Relaxed structures from a DFT study of Si2H6 adsorbed on α-cristobalite SiO2(101) with 4.9 single silanols per nm²

They can include metastable forms and reference structures, such as a clean host or a free molecule. Learned potentials proposed many of the starting structures, and made any amorphous part.

A slab (H22O64Si34), relaxed in r2SCAN+rVV10 with the first 40 atoms held:
120
Lattice="12.8567 0 0 -2.0524 12.6918 0 0 0 29" pbc="T T F"
H 7.08 2.814 5
H 3.353 5.987 5
H -0.375 9.16 5
H 8.755 12.333 5
H 1.73 0.184 5.474
H 10.859 3.357 5.474
H 7.132 6.53 5.474
H 3.405 9.703 5.474
O 5.86 1.102 6.332
O 2.133 4.275 6.332
O 11.262 7.448 6.332
O 7.535 10.621 6.332
Si 6.589 2.542 6.355
Si 2.862 5.715 6.355
Si -0.866 8.888 6.355
Si 8.264 12.061 6.355
Si 2.254 0.294 6.843
O 9.267 0.518 6.773
Si 11.383 3.467 6.843
O 5.539 3.691 6.773
Si 7.656 6.64 6.843
O 1.812 6.864 6.773
Si 3.929 9.813 6.843
O 10.941 10.037 6.773
O 0 2.816 6.898
O 9.129 5.989 6.898
O 5.402 9.162 6.898
O 1.675 12.335 6.898
Si 5.232 0.017 7.345
O 2.383 1.84 7.29
Si 1.505 3.19 7.345
O 11.512 5.013 7.29
Si 10.634 6.363 7.345
O 7.785 8.186 7.29
Si 6.907 9.536 7.345
O 4.058 11.358 7.29
O 7.806 2.577 7.414
O 4.078 5.75 7.414
O 0.351 8.923 7.414
O 9.48 12.096 7.414
Si 9.106 1.718 7.853
O 10.407 2.675 7.863
Si 5.378 4.892 7.853
O 6.679 5.849 7.863
Si 1.652 8.065 7.85
O 2.952 9.023 7.863
Si 10.78 11.238 7.851
O -0.775 12.194 7.863
O 5.247 0.661 8.824
O 1.511 3.834 8.825
O 10.641 7.009 8.822
O 6.925 10.182 8.822
O 1.476 7.476 9.345
O 10.593 10.656 9.346
O 8.92 1.139 9.35
O 5.193 4.316 9.352
O 5.44 8.552 10.245
Si 4.564 0.45 10.265
O 0.034 2.213 10.265
Si 0.835 3.619 10.271
O 9.167 5.377 10.256
Si 9.96 6.788 10.263
Si 6.238 9.961 10.26
O 1.698 11.742 10.258
O 3.569 1.68 10.586
O -0.164 4.844 10.604
O 8.958 8.011 10.593
O 5.231 11.182 10.578
Si 9.382 1.368 10.888
Si 5.659 4.55 10.887
Si 1.94 7.727 10.876
Si 11.056 10.893 10.88
O 10.849 0.758 11.158
O 9.501 2.939 11.233
O 7.123 3.935 11.159
O 5.782 6.122 11.23
O 3.402 7.118 11.171
O 2.055 9.303 11.196
O -0.336 10.276 11.151
O -1.675 12.465 11.219
O 5.721 0.46 11.398
Si 12.396 1.143 11.387
O 1.997 3.642 11.398
Si 8.671 4.315 11.386
O 11.123 6.812 11.388
Si 4.953 7.497 11.384
O 7.391 9.98 11.396
Si 1.211 10.666 11.374
Si 3.327 2.79 11.744
Si -0.401 5.972 11.743
Si 8.724 9.131 11.743
Si 4.995 12.29 11.739
O 8.316 0.598 11.834
O 4.593 3.791 11.839
O 0.869 6.971 11.827
O 9.988 10.135 11.829
O 5.212 8.161 12.848
O -0.221 1.781 12.864
O 8.912 4.969 12.856
O 1.447 11.296 12.858
O 4.644 11.554 13.149
H 0.688 1.75 13.191
O 2.974 2.066 13.159
H 9.817 4.929 13.192
O -0.748 5.289 13.181
H 6.122 8.115 13.172
O 8.375 8.422 13.167
H 2.356 11.252 13.186
H 5.062 10.707 13.334
H 3.434 1.25 13.381
H 8.868 7.635 13.417
H -0.232 4.528 13.463
H -1.097 8.489 13.507
H 2.511 8.607 13.971
H 1.791 6.432 14.732
Si -0.543 8.614 14.877
Si 1.68 7.893 14.973
H -0.638 10.036 15.295
H 11.474 7.798 15.795
H 2.231 8.186 16.322

A slab (H22O64Si34), relaxed in r2SCAN+rVV10 with the first 40 atoms held:
120
Lattice="12.8567 0 0 -2.0524 12.6918 0 0 0 29" pbc="T T F"
H 7.08 2.814 5
H 3.353 5.987 5
H -0.375 9.16 5
H 8.755 12.333 5
H 1.73 0.184 5.474
H 10.859 3.357 5.474
H 7.132 6.53 5.474
H 3.405 9.703 5.474
O 5.86 1.102 6.332
O 2.133 4.275 6.332
O 11.262 7.448 6.332
O 7.535 10.621 6.332
Si 6.589 2.542 6.355
Si 2.862 5.715 6.355
Si -0.866 8.888 6.355
Si 8.264 12.061 6.355
Si 2.254 0.294 6.843
O 9.267 0.518 6.773
Si 11.383 3.467 6.843
O 5.539 3.691 6.773
Si 7.656 6.64 6.843
O 1.812 6.864 6.773
Si 3.929 9.813 6.843
O 10.941 10.037 6.773
O 0 2.816 6.898
O 9.129 5.989 6.898
O 5.402 9.162 6.898
O 1.675 12.335 6.898
Si 5.232 0.017 7.345
O 2.383 1.84 7.29
Si 1.505 3.19 7.345
O 11.512 5.013 7.29
Si 10.634 6.363 7.345
O 7.785 8.186 7.29
Si 6.907 9.536 7.345
O 4.058 11.358 7.29
O 7.806 2.577 7.414
O 4.078 5.75 7.414
O 0.351 8.923 7.414
O 9.48 12.096 7.414
Si 9.106 1.719 7.852
O 10.407 2.675 7.864
Si 5.379 4.892 7.853
O 6.679 5.849 7.863
Si 1.65 8.065 7.852
O 2.952 9.021 7.863
Si 10.78 11.238 7.854
O -0.775 12.194 7.863
O 5.236 0.659 8.825
O 1.52 3.834 8.823
O 10.646 7.007 8.823
O 6.925 10.184 8.821
O 1.457 7.485 9.348
O 8.918 1.146 9.351
O 5.208 4.309 9.351
O 10.592 10.664 9.353
O 0.04 2.196 10.245
O 9.163 5.373 10.247
O 5.421 8.559 10.23
Si 4.556 0.441 10.269
Si 0.832 3.609 10.26
Si 9.961 6.784 10.26
Si 6.232 9.961 10.256
O 1.699 11.727 10.262
O 3.563 1.671 10.601
O -0.179 4.828 10.578
O 8.953 8.002 10.582
O 5.229 11.183 10.577
Si 9.376 1.373 10.889
Si 5.654 4.561 10.889
Si 1.916 7.716 10.885
Si 11.046 10.889 10.893
O 10.844 0.769 11.16
O 9.489 2.944 11.244
O 7.117 3.954 11.2
O 5.772 6.137 11.207
O 3.385 7.109 11.153
O 2.034 9.287 11.232
O -0.344 10.28 11.167
O -1.692 12.459 11.249
O 5.719 0.455 11.394
Si 12.393 1.148 11.384
O 1.985 3.635 11.395
Si 8.673 4.326 11.391
O 11.118 6.802 11.392
Si 4.931 7.504 11.366
O 7.384 9.97 11.393
Si 1.205 10.663 11.39
Si 3.32 2.793 11.747
Si -0.413 5.941 11.735
Si 8.712 9.113 11.74
Si 4.993 12.289 11.739
O 8.314 0.596 11.83
O 4.58 3.803 11.834
O 0.855 6.94 11.831
O 9.978 10.116 11.833
O -0.222 1.824 12.847
O 5.174 8.174 12.832
O 8.944 5 12.852
O 1.448 11.31 12.863
O -0.769 5.207 13.146
H 0.682 1.771 13.186
O 2.969 2.092 13.173
H 9.86 4.961 13.164
H 6.074 8.102 13.179
O 8.362 8.382 13.152
H 2.359 11.284 13.188
O 4.653 11.555 13.153
H -0.355 4.357 13.33
H 8.777 7.534 13.341
H 5.057 10.698 13.324
H 3.477 1.32 13.439
H 5.938 1.882 13.842
H 6.209 5.507 13.811
H 8.276 2.361 14.175
Si 6.92 2.524 14.754
Si 6.399 4.778 15.087
H 7.489 5.442 15.849
H 5.145 4.888 15.877
H 6.872 1.812 16.058

A slab (H22O64Si34), relaxed in r2SCAN+rVV10 with the first 40 atoms held:
120
Lattice="12.8567 0 0 -2.0524 12.6918 0 0 0 29" pbc="T T F"
H 7.08 2.814 5
H 3.353 5.987 5
H -0.375 9.16 5
H 8.755 12.333 5
H 1.73 0.184 5.474
H 10.859 3.357 5.474
H 7.132 6.53 5.474
H 3.405 9.703 5.474
O 5.86 1.102 6.332
O 2.133 4.275 6.332
O 11.262 7.448 6.332
O 7.535 10.621 6.332
Si 6.589 2.542 6.355
Si 2.862 5.715 6.355
Si -0.866 8.888 6.355
Si 8.264 12.061 6.355
Si 2.254 0.294 6.843
O 9.267 0.518 6.773
Si 11.383 3.467 6.843
O 5.539 3.691 6.773
Si 7.656 6.64 6.843
O 1.812 6.864 6.773
Si 3.929 9.813 6.843
O 10.941 10.037 6.773
O 0 2.816 6.898
O 9.129 5.989 6.898
O 5.402 9.162 6.898
O 1.675 12.335 6.898
Si 5.232 0.017 7.345
O 2.383 1.84 7.29
Si 1.505 3.19 7.345
O 11.512 5.013 7.29
Si 10.634 6.363 7.345
O 7.785 8.186 7.29
Si 6.907 9.536 7.345
O 4.058 11.358 7.29
O 7.806 2.577 7.414
O 4.078 5.75 7.414
O 0.351 8.923 7.414
O 9.48 12.096 7.414
Si 9.107 1.719 7.851
O 10.407 2.676 7.864
Si 5.377 4.892 7.852
O 6.68 5.847 7.864
Si 1.651 8.064 7.854
O 2.953 9.021 7.863
Si 10.78 11.238 7.853
O -0.775 12.193 7.863
O 5.243 0.659 8.825
O 1.522 3.832 8.824
O 10.652 7.003 8.825
O 6.918 10.177 8.826
O 8.927 1.139 9.349
O 5.181 4.319 9.349
O 1.462 7.489 9.352
O 10.588 10.663 9.352
O 0.053 2.187 10.248
Si 4.566 0.426 10.266
Si 0.842 3.601 10.264
O 9.17 5.37 10.25
Si 9.972 6.777 10.266
O 5.451 8.534 10.255
Si 6.245 9.946 10.269
O 1.722 11.705 10.252
O 3.56 1.644 10.601
O -0.17 4.816 10.59
O 8.966 7.997 10.59
O 5.237 11.162 10.606
Si 9.392 1.371 10.884
Si 5.651 4.538 10.884
Si 1.925 7.707 10.89
Si 11.056 10.882 10.889
O 7.119 3.922 11.131
O -0.333 10.27 11.146
O 10.858 0.765 11.165
O 9.502 2.942 11.235
O 3.395 7.098 11.15
O -1.679 12.45 11.249
O 5.775 6.106 11.25
O 2.044 9.276 11.253
O 5.729 0.446 11.391
Si 12.409 1.139 11.388
O 1.999 3.623 11.396
Si 8.662 4.311 11.374
O 11.128 6.79 11.399
Si 4.942 7.481 11.387
O 7.406 9.97 11.397
Si 1.213 10.652 11.384
Si 3.326 2.766 11.748
Si -0.404 5.929 11.747
Si 8.73 9.109 11.746
Si 5.006 12.29 11.747
O 8.327 0.599 11.828
O 4.593 3.767 11.834
O 0.865 6.93 11.834
O 9.998 10.108 11.838
O -0.198 1.81 12.851
O 8.877 4.97 12.85
O 5.172 8.146 12.855
O 1.439 11.321 12.851
H 0.711 1.762 13.182
O 2.974 2.056 13.171
H 9.773 4.902 13.206
O -0.75 5.203 13.162
H 6.074 8.096 13.199
O 8.381 8.381 13.161
H 2.336 11.265 13.205
O 4.673 11.593 13.181
H -0.344 4.35 13.346
H 8.785 7.526 13.341
H 3.42 1.231 13.39
H 5.104 10.757 13.388
H 6.448 2.146 13.509
H 10.007 2.451 14.127
H 9.432 0.169 14.666
Si 6.941 2.17 14.909
Si 9.203 1.589 15.032
H 6.743 3.541 15.446
H 6.121 1.229 15.716
H 9.688 1.802 16.421

A slab (H22O64Si34), relaxed in r2SCAN+rVV10 with the first 40 atoms held:
120
Lattice="12.8567 0 0 -2.0524 12.6918 0 0 0 29" pbc="T T F"
H 7.08 2.814 5
H 3.353 5.987 5
H -0.375 9.16 5
H 8.755 12.333 5
H 1.73 0.184 5.474
H 10.859 3.357 5.474
H 7.132 6.53 5.474
H 3.405 9.703 5.474
O 5.86 1.102 6.332
O 2.133 4.275 6.332
O 11.262 7.448 6.332
O 7.535 10.621 6.332
Si 6.589 2.542 6.355
Si 2.862 5.715 6.355
Si -0.866 8.888 6.355
Si 8.264 12.061 6.355
Si 2.254 0.294 6.843
O 9.267 0.518 6.773
Si 11.383 3.467 6.843
O 5.539 3.691 6.773
Si 7.656 6.64 6.843
O 1.812 6.864 6.773
Si 3.929 9.813 6.843
O 10.941 10.037 6.773
O 0 2.816 6.898
O 9.129 5.989 6.898
O 5.402 9.162 6.898
O 1.675 12.335 6.898
Si 5.232 0.017 7.345
O 2.383 1.84 7.29
Si 1.505 3.19 7.345
O 11.512 5.013 7.29
Si 10.634 6.363 7.345
O 7.785 8.186 7.29
Si 6.907 9.536 7.345
O 4.058 11.358 7.29
O 7.806 2.577 7.414
O 4.078 5.75 7.414
O 0.351 8.923 7.414
O 9.48 12.096 7.414
Si 9.107 1.719 7.851
O 10.407 2.676 7.863
Si 5.377 4.892 7.853
O 6.679 5.847 7.863
Si 1.651 8.065 7.854
O 2.952 9.021 7.863
Si 10.78 11.238 7.853
O -0.775 12.193 7.863
O 5.249 0.655 8.827
O 1.519 3.829 8.825
O 10.651 7.007 8.823
O 6.919 10.181 8.822
O 8.924 1.141 9.348
O 5.184 4.32 9.352
O 1.463 7.493 9.354
O 10.587 10.663 9.351
O 9.163 5.373 10.238
O 5.439 8.539 10.242
O 1.714 11.709 10.247
Si 4.565 0.426 10.265
O 0.043 2.191 10.256
Si 0.838 3.602 10.265
Si 9.967 6.779 10.261
Si 6.238 9.948 10.261
O 3.56 1.648 10.588
O -0.171 4.821 10.587
O 8.96 7.998 10.587
O 5.234 11.17 10.592
Si 9.38 1.38 10.884
Si 5.646 4.543 10.89
Si 1.92 7.714 10.893
Si 11.048 10.884 10.889
O 7.115 3.934 11.148
O 10.844 0.77 11.171
O 9.497 2.951 11.23
O 3.389 7.108 11.161
O -0.339 10.276 11.151
O -1.692 12.453 11.25
O 5.764 6.112 11.252
O 2.037 9.283 11.257
O 5.718 0.439 11.403
Si 12.395 1.141 11.392
O 1.996 3.622 11.396
Si 8.661 4.323 11.374
O 11.122 6.792 11.394
Si 4.937 7.492 11.383
O 7.395 9.963 11.389
Si 1.207 10.66 11.383
Si 3.322 2.762 11.743
Si -0.409 5.933 11.743
Si 8.722 9.108 11.744
Si 5.002 12.286 11.745
O 8.309 0.612 11.825
O 4.587 3.764 11.835
O 0.858 6.936 11.834
O 9.99 10.108 11.835
O 8.892 5.001 12.838
O 5.179 8.172 12.844
O 1.436 11.339 12.847
O -0.215 1.803 12.861
H 0.695 1.763 13.186
O 2.97 2.033 13.156
H 9.785 4.92 13.199
O -0.756 5.203 13.157
H 6.085 8.131 13.18
O 8.371 8.38 13.158
H 2.333 11.279 13.201
O 4.69 11.566 13.172
H 3.382 1.183 13.34
H -0.356 4.346 13.335
H 8.769 7.52 13.332
H 5.081 10.7 13.335
H 7.981 11.622 13.507
H 9.978 2.45 14.063
H 7.728 1.728 14.564
Si 7.853 12.095 14.907
Si 9.15 1.614 14.971
H 6.906 11.197 15.62
H 9.181 11.99 15.564
H 9.29 2.154 16.349
